Relaxed surfaces of SrLaYScO5Cl (Pcca)

Miller indices refer to the conventional cell with roughly a = 5.6 Å, b = 19.6 Å, c = 5.6 Å. A slab's termination, or an adsorbate's site, needn't be the most stable one. Unless it was free, the lattice is the bulk crystal's, which may come from another functional.

A (010) slab (4 Cl, 4 La, 20 O, 4 Sc, 4 Sr and 4 Y atoms), relaxed in r2SCAN+rVV10:
40
Lattice="5.6493 0 0 0 5.6493 0 0 0 33.3348" pbc="T T F"
Cl 2.825 1.412 7.746
Cl 0 4.237 7.746
La 0 1.412 9.176
La 2.825 4.237 9.176
O 4.212 0.025 10.443
O 1.438 2.799 10.443
O 4.262 2.85 10.443
O 1.387 5.624 10.443
Y 2.825 1.412 11.53
Y 0 4.237 11.53
O 1.707 0.295 13.28
O 3.942 2.53 13.28
O 1.118 3.119 13.28
O 4.532 5.355 13.28
Sc 0 1.412 13.602
Sc 2.825 4.237 13.602
Sr 2.825 1.412 15.315
Sr 0 4.237 15.315
O 0 1.412 15.572
O 2.825 4.237 15.572
O 2.825 1.412 17.763
O 0 4.237 17.763
Sr 0 1.412 18.02
Sr 2.825 4.237 18.02
Sc 2.825 1.412 19.733
Sc 0 4.237 19.733
O 1.118 0.295 20.054
O 4.532 2.53 20.054
O 1.707 3.119 20.054
O 3.942 5.355 20.054
Y 0 1.412 21.805
Y 2.825 4.237 21.805
O 4.262 0.025 22.892
O 1.387 2.799 22.892
O 4.212 2.85 22.892
O 1.438 5.624 22.892
La 2.825 1.412 24.158
La 0 4.237 24.158
Cl 0 1.412 25.589
Cl 2.825 4.237 25.589

A (121) slab (12 Cl, 12 La, 60 O, 12 Sc, 12 Sr and 12 Y atoms), relaxed in r2SCAN+rVV10:
120
Lattice="7.9893 0 0 0 21.1403 0 0 0 28.2151" pbc="T T F"
O 6.986 18.862 8.027
O 2.995 18.843 8.455
Sc 0.925 19.362 8.503
Sc 5.062 19.384 8.509
Cl 0.995 10.94 9.078
Cl 4.998 10.928 9.079
O 1.024 15.8 9.064
O 4.975 15.782 9.059
O 0.97 21.068 9.449
Y 3.006 16.721 9.5
Y 6.987 16.767 9.533
O 5.022 21.078 9.477
O 1 7.712 9.936
O 4.993 7.697 9.942
Sr 0.981 2.209 10.192
Sr 5.002 2.363 10.19
O 0.639 18.374 10.17
O 5.334 18.358 10.161
La 2.996 8.819 10.34
La 6.992 8.814 10.338
La 0.994 13.804 10.339
La 5.003 13.798 10.344
O 3.445 4.187 10.689
O 6.557 4.183 10.688
O 2.999 14.883 10.845
O 6.993 14.901 10.781
Sr 3 20.251 10.819
Sr 6.984 20.261 10.937
Y 4.993 5.895 11.26
Y 1 6.008 11.424
O 2.993 17.695 11.553
Cl 2.998 11.806 11.747
Cl 6.991 11.8 11.748
O 2.883 1.407 11.754
O 7.106 1.423 11.776
O 7.015 6.946 11.788
O 2.973 6.951 11.789
O 1.003 3.769 12.139
Sc 1.013 17.867 12.113
Sc 4.975 17.866 12.112
O 6.987 17.367 12.216
Sc 2.995 3.291 12.443
Sc 6.995 3.301 12.457
O 0.956 14.192 12.676
O 5.039 14.198 12.681
Cl 0.996 9.324 12.789
Cl 4.996 9.328 12.784
O 0.972 19.66 12.921
O 5.02 19.674 12.89
O 4.995 3.257 12.984
Y 2.994 15.167 13.098
Y 6.997 15.2 13.125
O 4.991 6.105 13.555
Sr 1.009 0.883 13.667
Sr 4.983 0.854 13.706
O 0.999 6.175 13.664
O 1.429 16.767 13.776
O 4.546 16.775 13.773
La 3.024 7.357 14.119
La 6.961 7.352 14.118
La 0.971 12.274 14.096
La 5.023 12.278 14.097
O 2.566 2.864 14.439
O 7.438 2.856 14.442
Sr 2.985 18.747 14.548
Sr 7.001 18.776 14.509
O 2.996 13.456 14.551
O 6.993 13.525 14.66
Y 4.987 4.431 15.09
Y 1.001 4.464 15.117
O 6.989 16.373 15.231
O 3.023 21.111 15.294
O 6.964 21.097 15.325
Cl 2.999 10.307 15.426
Cl 6.988 10.303 15.431
O 3.038 5.439 15.54
O 6.945 5.432 15.534
Sc 1 16.34 15.772
Sc 4.989 16.33 15.758
O 4.997 2.263 15.999
Sc 2.981 1.764 16.102
Sc 7.009 1.764 16.103
O 2.992 15.862 16.076
O 1.022 12.68 16.426
O 4.969 12.685 16.427
O 4.878 18.208 16.439
Cl 0.997 7.824 16.468
Cl 4.993 7.831 16.467
O 1.112 18.224 16.461
O 1.002 1.935 16.662
Y 2.994 13.622 16.791
Y 6.991 13.736 16.955
Sr 5 20.51 17.278
O 0.995 4.748 17.37
O 4.991 4.73 17.434
Sr 0.995 20.52 17.396
O 0.549 15.444 17.526
O 5.427 15.448 17.527
La 3 5.827 17.876
La 6.981 5.832 17.871
La 0.999 10.812 17.875
La 4.992 10.816 17.877
O 3.355 1.257 18.045
Sr 6.982 17.268 18.025
Sr 3.013 17.422 18.024
O 6.65 1.272 18.054
O 2.995 11.919 18.279
O 6.991 11.934 18.273
Y 0.989 2.91 18.715
Y 4.997 2.863 18.682
O 6.962 19.693 18.738
O 3.025 19.703 18.766
Cl 2.999 8.69 19.137
Cl 6.986 8.702 19.136
O 2.971 3.831 19.151
O 7.008 3.848 19.156
Sc 6.922 0.246 19.706
Sc 3.069 0.269 19.713
O 1 0.788 19.76
O 4.998 0.768 20.188
